Relaxed surfaces of CdZn4O5 (I-4m2)

Miller indices refer to the conventional cell with roughly a = 3.3 Å, c = 23.8 Å. A slab's termination, or an adsorbate's site, needn't be the most stable one. Unless it was free, the lattice is the bulk crystal's, which may come from another functional.

A (1 1 10) slab with CO added as an adsorbate (1 C, 12 Cd, 61 O and 48 Zn atoms), relaxed in r2SCAN with the first 60 atoms held:
122
Lattice="9.2637 0 0 0 16.4829 0 0 0 23.0004" pbc="T T F"
O 1.448 0.055 5.857
O 6.08 0.055 5.857
Cd 2.16 1.987 6.031
Cd 6.792 1.987 6.031
O 1.074 3.743 6.133
O 5.706 3.743 6.133
O 1.252 13.258 6.119
O 5.884 13.258 6.119
Zn 2.151 14.868 6.235
Zn 6.783 14.868 6.235
O 1.2 6.882 6.289
O 5.832 6.882 6.289
O 1.217 10.069 6.304
O 5.849 10.069 6.304
Zn 2.083 5.264 6.504
Zn 6.714 5.264 6.504
Zn 2.138 11.668 6.478
Zn 6.769 11.668 6.478
Zn 2.114 8.469 6.553
Zn 6.746 8.469 6.553
Cd 0.035 0.26 7.527
Cd 4.667 0.26 7.527
O 3.575 14.867 7.566
O 8.207 14.867 7.566
Zn 0.04 13.251 7.658
Zn 4.671 13.251 7.658
O 3.482 2.06 7.792
O 8.114 2.06 7.792
Zn -0.001 3.638 7.769
Zn 4.631 3.638 7.769
O 3.481 5.245 7.841
O 8.113 5.245 7.841
Zn 4.623 6.85 7.815
Zn 9.255 6.85 7.815
Zn 0.018 10.055 7.843
Zn 4.65 10.055 7.843
O 3.524 11.662 7.834
O 8.156 11.662 7.834
O 3.503 8.457 7.912
O 8.135 8.457 7.912
O 1.216 13.229 9.281
O 5.847 13.229 9.281
O 1.17 0.428 9.438
O 5.802 0.428 9.438
Zn 2.341 2.012 9.414
Zn 6.972 2.012 9.414
O 1.177 3.623 9.384
O 5.809 3.623 9.384
Cd 2.362 15.087 9.397
Cd 6.994 15.087 9.397
Zn 2.326 5.226 9.474
Zn 6.958 5.226 9.474
O 1.173 6.829 9.451
O 5.805 6.829 9.451
Zn 2.33 8.435 9.533
Zn 6.962 8.435 9.533
O 1.178 10.034 9.483
O 5.81 10.034 9.483
Zn 2.353 11.628 9.466
Zn 6.984 11.628 9.466
Zn 0.034 0.399 11.035
Zn 4.67 0.394 11.036
O 3.495 1.992 11.018
O 8.124 1.996 11.018
Zn 0.013 3.595 10.968
Zn 4.644 3.593 10.967
Zn 0.009 6.802 11.026
Zn 4.65 6.803 11.03
O 3.489 5.202 11.055
O 8.116 5.2 11.054
O 3.497 8.404 11.118
O 8.127 8.403 11.109
Zn 0.024 10.017 11.093
Zn 4.649 10.023 11.072
O 3.486 11.608 11.063
O 8.122 11.603 11.054
Cd 0.04 13.431 11.099
Cd 4.706 13.415 11.123
O 3.542 15.269 11.217
O 8.153 15.285 11.226
O 1.186 3.576 12.591
O 5.816 3.576 12.592
O 1.21 0.367 12.666
O 5.844 0.355 12.67
Zn 2.332 1.975 12.658
Zn 6.961 1.971 12.656
Zn 2.299 5.188 12.687
Zn 6.927 5.192 12.685
O 1.155 6.789 12.668
O 5.795 6.811 12.675
Zn 2.304 8.393 12.711
Zn 6.973 8.42 12.738
O 1.17 9.97 12.696
O 5.802 9.981 12.681
Zn 2.358 15.258 12.837
O 1.246 13.658 12.931
Zn 6.979 15.236 12.854
Cd 7.067 11.72 13.008
Cd 2.326 11.784 12.954
O 5.916 13.591 12.963
Zn 4.42 3.576 13.945
Zn 9.05 3.57 13.94
Zn 4.449 0.359 14.02
Zn 9.078 0.35 14.016
Zn 4.384 6.796 13.995
Zn 8.988 6.8 13.989
O 3.539 1.966 14.194
O 8.17 1.959 14.19
O 3.514 5.17 14.215
O 8.143 5.163 14.208
Zn 4.461 13.612 14.259
Zn 9.091 13.618 14.283
O 3.361 8.32 14.389
O 8.047 8.362 14.356
Cd 4.502 10.07 14.412
O 3.583 15.239 14.369
O 8.206 15.238 14.386
Cd 0.092 9.998 14.635
O 8.48 11.909 14.641
O 3.706 11.965 14.669
C 1.742 9.324 16.238
O 2.295 9.042 17.176

A (1 1 10) slab (12 Cd, 60 O and 48 Zn atoms), relaxed in r2SCAN with the first 60 atoms held:
120
Lattice="9.2637 0 0 0 16.4829 0 0 0 23.0004" pbc="T T F"
O 1.448 0.055 5.857
O 6.08 0.055 5.857
Cd 2.16 1.987 6.031
Cd 6.792 1.987 6.031
O 1.074 3.743 6.133
O 5.706 3.743 6.133
O 1.252 13.258 6.119
O 5.884 13.258 6.119
Zn 2.151 14.868 6.235
Zn 6.783 14.868 6.235
O 1.2 6.882 6.289
O 5.832 6.882 6.289
O 1.217 10.069 6.304
O 5.849 10.069 6.304
Zn 2.083 5.264 6.504
Zn 6.714 5.264 6.504
Zn 2.138 11.668 6.478
Zn 6.769 11.668 6.478
Zn 2.114 8.469 6.553
Zn 6.746 8.469 6.553
Cd 0.035 0.26 7.527
Cd 4.667 0.26 7.527
O 3.575 14.867 7.566
O 8.207 14.867 7.566
Zn 0.04 13.251 7.658
Zn 4.671 13.251 7.658
O 3.482 2.06 7.792
O 8.114 2.06 7.792
Zn -0.001 3.638 7.769
Zn 4.631 3.638 7.769
O 3.481 5.245 7.841
O 8.113 5.245 7.841
Zn 4.623 6.85 7.815
Zn 9.255 6.85 7.815
Zn 0.018 10.055 7.843
Zn 4.65 10.055 7.843
O 3.524 11.662 7.834
O 8.156 11.662 7.834
O 3.503 8.457 7.912
O 8.135 8.457 7.912
O 1.216 13.229 9.281
O 5.847 13.229 9.281
O 1.17 0.428 9.438
O 5.802 0.428 9.438
Zn 2.341 2.012 9.414
Zn 6.972 2.012 9.414
O 1.177 3.623 9.384
O 5.809 3.623 9.384
Cd 2.362 15.087 9.397
Cd 6.994 15.087 9.397
Zn 2.326 5.226 9.474
Zn 6.958 5.226 9.474
O 1.173 6.829 9.451
O 5.805 6.829 9.451
Zn 2.33 8.435 9.533
Zn 6.962 8.435 9.533
O 1.178 10.034 9.483
O 5.81 10.034 9.483
Zn 2.353 11.628 9.466
Zn 6.984 11.628 9.466
Zn 0.036 0.401 11.035
Zn 4.669 0.402 11.036
O 3.494 1.996 11.017
O 8.126 1.996 11.017
Zn 0.014 3.595 10.968
Zn 4.647 3.595 10.968
Zn 0.01 6.803 11.027
Zn 4.642 6.803 11.027
O 3.489 5.2 11.05
O 8.121 5.2 11.05
O 3.494 8.406 11.116
O 8.125 8.406 11.116
Zn 0.024 10.017 11.086
Zn 4.656 10.017 11.086
O 3.487 11.602 11.062
O 8.118 11.602 11.063
Cd 0.046 13.426 11.103
Cd 4.68 13.425 11.105
O 3.532 15.283 11.219
O 8.162 15.283 11.22
O 1.187 3.574 12.589
O 5.819 3.574 12.59
O 1.208 0.369 12.665
O 5.84 0.369 12.667
Zn 2.335 1.976 12.658
Zn 6.966 1.977 12.658
Zn 2.308 5.182 12.686
Zn 6.939 5.183 12.686
O 1.165 6.786 12.66
O 5.796 6.786 12.661
Zn 2.314 8.392 12.731
Zn 6.946 8.393 12.731
O 1.165 9.97 12.707
O 5.799 9.973 12.708
Zn 2.355 15.264 12.841
Zn 6.987 15.264 12.845
O 1.259 13.647 12.933
O 5.891 13.647 12.937
Cd 2.348 11.771 12.971
Cd 6.984 11.773 12.972
Zn 4.43 3.563 13.947
Zn 9.062 3.563 13.947
Zn 4.453 0.364 14.024
Zn 9.087 0.364 14.024
Zn 4.397 6.769 14
Zn 9.031 6.768 13.999
O 3.533 1.963 14.198
O 8.165 1.963 14.197
O 3.515 5.151 14.213
O 8.147 5.15 14.213
Zn 4.462 13.643 14.264
Zn 9.097 13.645 14.265
O 3.388 8.29 14.367
O 8.021 8.288 14.367
O 3.567 15.257 14.381
O 8.201 15.257 14.382
Cd 4.474 10.046 14.466
Cd 9.107 10.044 14.468
O 3.756 11.976 14.645
O 8.395 11.975 14.643

A (1 1 10) slab (12 Cd, 60 O and 48 Zn atoms), relaxed in HSE06+D4 with the first 60 atoms held:
120
Lattice="9.2637 0 0 0 16.4829 0 0 0 23.0004" pbc="T T F"
O 1.448 0.055 5.857
O 6.08 0.055 5.857
Cd 2.16 1.987 6.031
Cd 6.792 1.987 6.031
O 1.074 3.743 6.133
O 5.706 3.743 6.133
O 1.252 13.258 6.119
O 5.884 13.258 6.119
Zn 2.151 14.868 6.235
Zn 6.783 14.868 6.235
O 1.2 6.882 6.289
O 5.832 6.882 6.289
O 1.217 10.069 6.304
O 5.849 10.069 6.304
Zn 2.083 5.264 6.504
Zn 6.714 5.264 6.504
Zn 2.138 11.668 6.478
Zn 6.769 11.668 6.478
Zn 2.114 8.469 6.553
Zn 6.746 8.469 6.553
Cd 0.035 0.26 7.527
Cd 4.667 0.26 7.527
O 3.575 14.867 7.566
O 8.207 14.867 7.566
Zn 0.04 13.251 7.658
Zn 4.671 13.251 7.658
O 3.482 2.06 7.792
O 8.114 2.06 7.792
Zn -0.001 3.638 7.769
Zn 4.631 3.638 7.769
O 3.481 5.245 7.841
O 8.113 5.245 7.841
Zn 4.623 6.85 7.815
Zn 9.255 6.85 7.815
Zn 0.018 10.055 7.843
Zn 4.65 10.055 7.843
O 3.524 11.662 7.834
O 8.156 11.662 7.834
O 3.503 8.457 7.912
O 8.135 8.457 7.912
O 1.216 13.229 9.281
O 5.847 13.229 9.281
O 1.17 0.428 9.438
O 5.802 0.428 9.438
Zn 2.341 2.012 9.414
Zn 6.972 2.012 9.414
O 1.177 3.623 9.384
O 5.809 3.623 9.384
Cd 2.362 15.087 9.397
Cd 6.994 15.087 9.397
Zn 2.326 5.226 9.474
Zn 6.958 5.226 9.474
O 1.173 6.829 9.451
O 5.805 6.829 9.451
Zn 2.33 8.435 9.533
Zn 6.962 8.435 9.533
O 1.178 10.034 9.483
O 5.81 10.034 9.483
Zn 2.353 11.628 9.466
Zn 6.984 11.628 9.466
Zn 0.032 0.397 11.025
Zn 4.664 0.397 11.025
O 3.495 1.991 11.008
O 8.127 1.991 11.008
Zn 0.012 3.591 10.959
Zn 4.643 3.591 10.959
O 3.491 5.196 11.041
O 8.123 5.196 11.041
Zn 0.007 6.8 11.018
Zn 4.639 6.8 11.018
O 3.495 8.403 11.109
O 8.126 8.403 11.109
Zn 0.022 10.011 11.077
Zn 4.654 10.011 11.077
O 3.495 11.604 11.052
O 8.127 11.604 11.052
Cd 0.039 13.42 11.077
Cd 4.671 13.42 11.077
O 3.536 15.268 11.191
O 8.167 15.268 11.191
O 1.207 0.355 12.65
O 5.839 0.355 12.65
Zn 2.329 1.965 12.639
Zn 6.961 1.965 12.639
O 1.185 3.565 12.577
O 5.817 3.565 12.577
O 1.163 6.779 12.648
O 5.795 6.779 12.648
Zn 2.303 5.173 12.665
Zn 6.935 5.173 12.665
Zn 2.31 8.384 12.714
Zn 6.941 8.384 12.714
O 1.17 9.97 12.698
O 5.801 9.97 12.698
Zn 2.35 15.247 12.81
Zn 6.982 15.247 12.81
Cd 2.343 11.766 12.929
Cd 6.975 11.766 12.929
O 1.256 13.627 12.888
O 5.888 13.627 12.888
Zn 4.437 3.551 13.943
Zn 9.069 3.551 13.943
Zn 4.459 0.35 14.013
Zn 9.091 0.35 14.013
Zn 4.404 6.755 13.994
Zn 9.036 6.755 13.994
O 3.538 1.95 14.17
O 8.17 1.95 14.17
O 3.518 5.138 14.186
O 8.15 5.138 14.186
Zn 4.478 13.626 14.236
Zn 9.11 13.626 14.236
O 3.403 8.287 14.34
O 8.035 8.287 14.34
O 3.574 15.236 14.338
O 8.206 15.236 14.338
Cd 4.476 10.037 14.438
Cd 9.108 10.037 14.438
O 3.753 11.956 14.583
O 8.385 11.956 14.583

A (1 1 10) slab with CO added as an adsorbate (1 C, 12 Cd, 61 O and 48 Zn atoms), relaxed in HSE06+D4 with the first 60 atoms held:
122
Lattice="9.2637 0 0 0 16.4829 0 0 0 23.0004" pbc="T T F"
O 1.448 0.055 5.857
O 6.08 0.055 5.857
Cd 2.16 1.987 6.031
Cd 6.792 1.987 6.031
O 1.074 3.743 6.133
O 5.706 3.743 6.133
O 1.252 13.258 6.119
O 5.884 13.258 6.119
Zn 2.151 14.868 6.235
Zn 6.783 14.868 6.235
O 1.2 6.882 6.289
O 5.832 6.882 6.289
O 1.217 10.069 6.304
O 5.849 10.069 6.304
Zn 2.083 5.264 6.504
Zn 6.714 5.264 6.504
Zn 2.138 11.668 6.478
Zn 6.769 11.668 6.478
Zn 2.114 8.469 6.553
Zn 6.746 8.469 6.553
Cd 0.035 0.26 7.527
Cd 4.667 0.26 7.527
O 3.575 14.867 7.566
O 8.207 14.867 7.566
Zn 0.04 13.251 7.658
Zn 4.671 13.251 7.658
O 3.482 2.06 7.792
O 8.114 2.06 7.792
Zn -0.001 3.638 7.769
Zn 4.631 3.638 7.769
O 3.481 5.245 7.841
O 8.113 5.245 7.841
Zn 4.623 6.85 7.815
Zn 9.255 6.85 7.815
Zn 0.018 10.055 7.843
Zn 4.65 10.055 7.843
O 3.524 11.662 7.834
O 8.156 11.662 7.834
O 3.503 8.457 7.912
O 8.135 8.457 7.912
O 1.216 13.229 9.281
O 5.847 13.229 9.281
O 1.17 0.428 9.438
O 5.802 0.428 9.438
Zn 2.341 2.012 9.414
Zn 6.972 2.012 9.414
O 1.177 3.623 9.384
O 5.809 3.623 9.384
Cd 2.362 15.087 9.397
Cd 6.994 15.087 9.397
Zn 2.326 5.226 9.474
Zn 6.958 5.226 9.474
O 1.173 6.829 9.451
O 5.805 6.829 9.451
Zn 2.33 8.435 9.533
Zn 6.962 8.435 9.533
O 1.178 10.034 9.483
O 5.81 10.034 9.483
Zn 2.353 11.628 9.466
Zn 6.984 11.628 9.466
Zn 0.034 0.399 11.022
Zn 4.678 0.397 11.028
O 3.5 1.987 11.003
O 8.127 1.993 11.011
Zn 0.011 3.59 10.958
Zn 4.641 3.59 10.953
O 3.495 5.197 11.033
O 8.118 5.193 11.047
Zn 0.004 6.795 11.007
Zn 4.637 6.805 11.015
O 3.488 8.405 11.111
O 8.132 8.398 11.098
Zn 0.038 10.002 11.107
Zn 4.642 10.015 11.077
O 3.472 11.601 11.073
O 8.141 11.603 11.055
Cd 0.054 13.424 11.102
Cd 4.669 13.403 11.086
O 3.555 15.267 11.175
O 8.18 15.271 11.185
O 1.221 0.371 12.644
O 5.85 0.352 12.647
Zn 2.351 1.973 12.636
Zn 6.946 1.976 12.634
O 1.195 3.565 12.572
O 5.796 3.566 12.572
O 1.175 6.763 12.627
O 5.779 6.777 12.645
Zn 2.323 5.168 12.656
Zn 6.912 5.169 12.664
Zn 2.291 8.396 12.702
Zn 6.956 8.368 12.7
O 5.799 9.935 12.696
O 1.118 9.955 12.758
Zn 7.023 15.249 12.818
Zn 2.385 15.266 12.779
Cd 6.94 11.726 12.866
O 5.938 13.627 12.869
O 1.269 13.657 12.899
Cd 2.307 11.749 12.979
Zn 9.085 3.572 13.929
Zn 4.483 0.356 14.021
Zn 9.105 0.465 13.995
Zn 4.44 3.552 13.96
Zn 9.049 6.682 13.952
Zn 4.394 6.755 13.995
O 3.544 1.947 14.177
O 8.129 2.014 14.178
O 3.513 5.136 14.194
O 8.11 5.117 14.194
Zn 4.517 13.644 14.216
O 8.027 8.194 14.314
O 3.365 8.271 14.348
O 3.591 15.239 14.323
Cd 4.466 9.998 14.448
Zn 0.142 13.996 14.448
O 8.198 15.376 14.367
O 3.859 11.946 14.492
O 8.231 12.228 14.608
Cd 0.028 9.716 14.748
C 9.224 11.753 15.304
O 0.774 12.565 15.771

A (1 1 10) slab (5 Cd, 25 O and 20 Zn atoms), relaxed in RPBE:
50
Lattice="4.7576 0 0 0 16.9015 0 0 0 21.5115" pbc="T T F"
O 1.462 16.894 7.104
Cd 2.202 1.958 7.264
O 1.133 3.771 7.342
O 1.294 13.554 7.442
O 1.248 7.004 7.501
Zn 2.209 15.207 7.525
O 1.264 10.285 7.559
Zn 2.139 5.342 7.7
Zn 2.16 8.636 7.77
Zn 2.195 11.921 7.771
Cd 0.054 0.194 8.855
O 3.671 15.195 8.888
O 3.597 2.044 9.038
Zn 0.015 3.667 9.022
Zn 0.051 13.545 9.027
O 3.587 5.318 9.066
Zn 0.003 6.966 9.071
Zn 0.025 10.264 9.137
O 3.607 8.618 9.15
O 3.624 11.91 9.156
Zn 2.413 1.993 10.684
O 1.218 3.644 10.685
Zn 2.388 5.295 10.722
O 1.227 13.514 10.715
O 1.227 0.362 10.796
O 1.201 6.938 10.756
Zn 2.388 8.582 10.789
O 1.218 10.233 10.826
Zn 2.413 11.884 10.828
Cd 2.432 15.389 10.756
O 3.624 1.966 12.356
Zn 0.025 3.613 12.374
O 3.607 5.259 12.361
Zn 0.003 6.911 12.44
O 3.587 8.558 12.446
Zn 0.051 0.331 12.485
Zn 0.015 10.209 12.49
O 3.597 11.832 12.473
O 3.671 15.583 12.624
Cd 0.054 13.683 12.657
Zn 2.195 1.955 13.741
Zn 2.16 5.24 13.741
Zn 2.139 8.534 13.811
O 1.264 3.591 13.953
O 1.248 6.873 14.011
Zn 2.209 15.571 13.986
O 1.294 0.323 14.07
O 1.133 10.105 14.17
Cd 2.202 11.918 14.248
O 1.462 13.884 14.408

A (1 1 10) slab with H added as an adsorbate (10 Cd, 1 H, 50 O and 40 Zn atoms), relaxed in RPBE with the first 60 atoms held:
101
Lattice="9.5152 0 0 0 16.9015 0 0 0 21.5115" pbc="T T F"
O 1.462 16.894 5.854
O 6.22 16.894 5.854
Cd 2.202 1.958 6.014
Cd 6.959 1.958 6.014
O 1.133 3.771 6.092
O 5.891 3.771 6.092
O 1.294 13.554 6.192
O 6.052 13.554 6.192
O 1.248 7.004 6.251
O 6.006 7.004 6.251
O 1.264 10.285 6.309
O 6.021 10.285 6.309
Zn 2.209 15.207 6.275
Zn 6.966 15.207 6.275
Zn 2.139 5.342 6.45
Zn 6.897 5.342 6.45
Zn 2.16 8.636 6.52
Zn 6.918 8.636 6.52
Zn 2.195 11.921 6.521
Zn 6.952 11.921 6.521
Cd 0.054 0.194 7.605
Cd 4.812 0.194 7.605
O 3.671 15.195 7.638
O 8.428 15.195 7.638
O 3.597 2.044 7.788
O 8.354 2.044 7.788
Zn 0.015 3.667 7.772
Zn 4.773 3.667 7.772
O 3.587 5.318 7.816
O 8.345 5.318 7.816
Zn 0.003 6.966 7.821
Zn 4.76 6.966 7.821
Zn 0.051 13.545 7.777
Zn 4.809 13.545 7.777
O 3.607 8.618 7.9
O 8.365 8.618 7.9
Zn 0.025 10.264 7.887
Zn 4.783 10.264 7.887
O 3.624 11.91 7.906
O 8.382 11.91 7.906
Zn 2.413 1.993 9.434
Zn 7.17 1.993 9.434
O 1.218 3.644 9.435
O 5.975 3.644 9.435
O 1.227 0.362 9.546
O 5.985 0.362 9.546
Zn 2.388 5.295 9.472
Zn 7.146 5.295 9.472
O 1.201 6.938 9.506
O 5.958 6.938 9.506
Zn 2.388 8.582 9.539
Zn 7.146 8.582 9.539
O 1.227 13.514 9.465
O 5.985 13.514 9.465
Cd 2.432 15.389 9.506
Cd 7.19 15.389 9.506
O 1.218 10.233 9.576
O 5.975 10.233 9.576
Zn 2.413 11.884 9.578
Zn 7.17 11.884 9.578
Zn 9.459 0.331 11.05
O 3.65 1.952 11.103
O 8.385 1.985 11.14
Zn 0.023 3.644 11.111
Zn 4.806 3.648 11.107
O 3.587 5.251 11.133
O 8.362 5.266 11.122
Zn 4.862 0.328 11.235
Zn 0 6.931 11.183
Zn 4.754 6.921 11.187
O 3.578 8.562 11.204
O 8.335 8.564 11.202
Zn 0.012 10.212 11.235
Zn 4.766 10.218 11.241
O 3.572 11.844 11.247
O 8.346 11.837 11.233
Cd 0.051 13.669 11.391
Cd 4.841 13.652 11.39
O 3.686 15.605 11.387
O 8.448 15.601 11.423
Zn 2.302 2.107 12.449
Zn 6.931 1.987 12.513
Zn 2.142 5.264 12.509
Zn 6.919 5.268 12.501
Zn 2.131 8.545 12.568
Zn 6.885 8.548 12.566
O 6.005 3.617 12.716
Zn 2.342 15.397 12.732
O 6.069 0.335 12.846
O 1.221 3.597 12.759
O 1.225 6.884 12.777
O 5.988 6.886 12.77
Zn 6.948 15.559 12.761
O 1.438 0.331 12.917
O 1.113 10.111 12.927
O 5.876 10.118 12.925
Cd 2.189 11.922 13.024
Cd 6.98 11.915 13.025
O 6.196 13.883 13.174
O 1.374 13.892 13.251
H 0.885 0.399 13.716

A (1 1 10) slab with H added as an adsorbate (10 Cd, 1 H, 50 O and 40 Zn atoms), relaxed in RPBE with the first 60 atoms held:
101
Lattice="9.5152 0 0 0 16.9015 0 0 0 21.5115" pbc="T T F"
O 1.462 16.894 5.854
O 6.22 16.894 5.854
Cd 2.202 1.958 6.014
Cd 6.959 1.958 6.014
O 1.133 3.771 6.092
O 5.891 3.771 6.092
O 1.294 13.554 6.192
O 6.052 13.554 6.192
O 1.248 7.004 6.251
O 6.006 7.004 6.251
O 1.264 10.285 6.309
O 6.021 10.285 6.309
Zn 2.209 15.207 6.275
Zn 6.966 15.207 6.275
Zn 2.139 5.342 6.45
Zn 6.897 5.342 6.45
Zn 2.16 8.636 6.52
Zn 6.918 8.636 6.52
Zn 2.195 11.921 6.521
Zn 6.952 11.921 6.521
Cd 0.054 0.194 7.605
Cd 4.812 0.194 7.605
O 3.671 15.195 7.638
O 8.428 15.195 7.638
O 3.597 2.044 7.788
O 8.354 2.044 7.788
Zn 0.015 3.667 7.772
Zn 4.773 3.667 7.772
O 3.587 5.318 7.816
O 8.345 5.318 7.816
Zn 0.003 6.966 7.821
Zn 4.76 6.966 7.821
Zn 0.051 13.545 7.777
Zn 4.809 13.545 7.777
O 3.607 8.618 7.9
O 8.365 8.618 7.9
Zn 0.025 10.264 7.887
Zn 4.783 10.264 7.887
O 3.624 11.91 7.906
O 8.382 11.91 7.906
Zn 2.413 1.993 9.434
Zn 7.17 1.993 9.434
O 1.218 3.644 9.435
O 5.975 3.644 9.435
O 1.227 0.362 9.546
O 5.985 0.362 9.546
Zn 2.388 5.295 9.472
Zn 7.146 5.295 9.472
O 1.201 6.938 9.506
O 5.958 6.938 9.506
Zn 2.388 8.582 9.539
Zn 7.146 8.582 9.539
O 1.227 13.514 9.465
O 5.985 13.514 9.465
Cd 2.432 15.389 9.506
Cd 7.19 15.389 9.506
O 1.218 10.233 9.576
O 5.975 10.233 9.576
Zn 2.413 11.884 9.578
Zn 7.17 11.884 9.578
O 3.626 1.977 11.114
O 8.377 1.96 11.137
Zn 0.035 3.64 11.125
Zn 4.794 3.626 11.121
O 3.605 5.254 11.12
O 8.356 5.258 11.122
Zn 4.779 0.349 11.16
Zn 0.176 0.46 11.232
Zn 4.761 6.909 11.188
Zn 9.512 6.92 11.186
O 3.577 8.545 11.203
O 8.338 8.57 11.205
Zn 0.017 10.212 11.249
Zn 4.773 10.18 11.236
O 3.563 11.784 11.231
O 8.314 11.854 11.272
Cd 4.748 13.617 11.318
O 8.579 15.605 11.306
Cd 0.159 13.572 11.433
O 3.7 15.58 11.431
H 8.024 15.751 12.093
Zn 2.235 2.003 12.531
Zn 6.988 1.959 12.527
Zn 6.912 5.227 12.504
Zn 2.161 5.265 12.498
Zn 2.126 8.544 12.57
Zn 6.887 8.526 12.572
O 1.258 3.61 12.719
O 6.015 3.564 12.725
O 1.23 6.884 12.77
O 6.001 6.86 12.769
Zn 2.197 15.572 12.768
O 6.01 0.324 12.858
O 1.332 0.352 12.854
O 1.128 10.127 12.93
O 5.871 10.099 12.926
Cd 6.957 11.913 13.04
Cd 2.278 11.9 13.081
O 1.474 13.877 13.198
O 5.815 13.72 13.399
Zn 5.982 15.504 13.364

A (100) slab (5 Cd, 25 O and 20 Zn atoms), relaxed in RPBE:
50
Lattice="3.3641 0 0 0 24.0162 0 0 0 21.1082" pbc="T T F"
O 1.682 10.418 7.078
O 1.682 1.423 7.177
O 1.682 20.193 7.218
Cd 0 0.155 7.259
O 1.682 5.917 7.258
O 1.682 15.678 7.25
Zn 0 9.592 7.408
Zn 0 5.065 7.477
Zn 0 14.834 7.488
Zn 0 19.353 7.453
Cd 1.682 11.935 8.717
Zn 1.682 2.521 8.836
Zn 1.682 21.432 8.811
O 0 22.543 8.775
O 0 3.647 8.891
Zn 1.682 7.126 8.869
O 0 8.252 8.892
O 0 13.385 8.855
Zn 1.682 16.854 8.891
O 0 17.977 8.911
O 1.682 1.384 10.554
Zn 0 4.812 10.554
O 1.682 5.96 10.554
Zn 0 9.443 10.554
O 1.682 10.572 10.554
Zn 0 14.498 10.554
O 1.682 15.661 10.554
Zn 0 19.181 10.554
O 1.682 20.326 10.554
Cd 0 23.956 10.554
O 0 3.647 12.217
Zn 1.682 7.126 12.24
O 0 8.252 12.216
Zn 1.682 16.854 12.218
O 0 17.977 12.197
Zn 1.682 2.521 12.272
O 0 13.385 12.254
Zn 1.682 21.432 12.297
O 0 22.543 12.333
Cd 1.682 11.935 12.392
Zn 0 5.065 13.631
Zn 0 14.834 13.62
Zn 0 9.592 13.7
Zn 0 19.353 13.655
Cd 0 0.155 13.849
O 1.682 1.423 13.932
O 1.682 5.917 13.851
O 1.682 15.678 13.858
O 1.682 20.193 13.89
O 1.682 10.418 14.03

A (100) slab with H added as an adsorbate (10 Cd, 1 H, 50 O and 40 Zn atoms), relaxed in RPBE with the first 60 atoms held:
101
Lattice="6.7282 0 0 0 24.0162 0 0 0 21.1082" pbc="T T F"
O 1.682 10.418 5.828
O 5.046 10.418 5.828
O 1.682 1.423 5.927
O 5.046 1.423 5.927
Cd 0 0.155 6.009
Cd 3.364 0.155 6.009
O 1.682 5.917 6.008
O 5.046 5.917 6.008
O 1.682 15.678 6
O 5.046 15.678 6
O 1.682 20.193 5.968
O 5.046 20.193 5.968
Zn 0 5.065 6.227
Zn 3.364 5.065 6.227
Zn 0 9.592 6.158
Zn 3.364 9.592 6.158
Zn 0 14.834 6.238
Zn 3.364 14.834 6.238
Zn 0 19.353 6.203
Zn 3.364 19.353 6.203
Cd 1.682 11.935 7.467
Cd 5.046 11.935 7.467
O 0 22.543 7.525
O 3.364 22.543 7.525
Zn 1.682 2.521 7.586
Zn 5.046 2.521 7.586
O 0 3.647 7.641
O 3.364 3.647 7.641
Zn 1.682 7.126 7.619
Zn 5.046 7.126 7.619
O 0 8.252 7.642
O 3.364 8.252 7.642
O 0 13.385 7.605
O 3.364 13.385 7.605
Zn 1.682 16.854 7.641
Zn 5.046 16.854 7.641
Zn 1.682 21.432 7.561
Zn 5.046 21.432 7.561
O 0 17.977 7.661
O 3.364 17.977 7.661
O 1.682 1.384 9.304
O 5.046 1.384 9.304
Zn 0 4.812 9.304
Zn 3.364 4.812 9.304
O 1.682 5.96 9.304
O 5.046 5.96 9.304
Zn 0 9.443 9.304
Zn 3.364 9.443 9.304
O 1.682 10.572 9.304
O 5.046 10.572 9.304
Zn 0 14.498 9.304
Zn 3.364 14.498 9.304
O 1.682 15.661 9.304
O 5.046 15.661 9.304
Zn 0 19.181 9.304
Zn 3.364 19.181 9.304
O 1.682 20.326 9.304
O 5.046 20.326 9.304
Cd 0 23.956 9.304
Cd 3.364 23.956 9.304
Zn 1.682 2.609 10.87
Zn 5.047 2.478 11.032
O 3.377 3.64 10.991
O 6.717 3.64 10.991
Zn 1.682 7.14 10.984
Zn 5.046 7.149 10.975
O 0.003 8.253 10.973
O 3.361 8.252 10.973
O 0 13.387 11.007
O 3.364 13.387 11.007
Zn 1.682 16.854 10.966
Zn 5.046 16.853 10.966
O 0 17.981 10.952
O 3.365 17.981 10.952
Zn 1.683 21.408 11.043
Zn 5.047 21.417 11.031
Cd 1.682 11.941 11.135
Cd 5.047 11.941 11.135
O 0.013 22.551 11.088
O 3.353 22.552 11.089
Zn 3.376 5.1 12.371
Zn 6.718 5.1 12.371
Zn 0 14.837 12.372
Zn 3.364 14.837 12.372
Zn 3.367 19.349 12.411
Zn 6.727 19.349 12.411
Zn 0 9.603 12.458
Zn 3.364 9.603 12.458
O 1.683 5.912 12.605
O 5.047 5.947 12.608
O 1.682 15.683 12.611
O 5.047 15.683 12.611
O 5.047 20.208 12.645
O 1.683 1.413 12.675
O 1.683 20.197 12.654
Cd 3.469 24.011 12.704
Cd 6.626 24.01 12.702
O 5.048 1.431 12.753
O 1.682 10.422 12.784
O 5.046 10.421 12.782
H 1.681 2.008 13.446
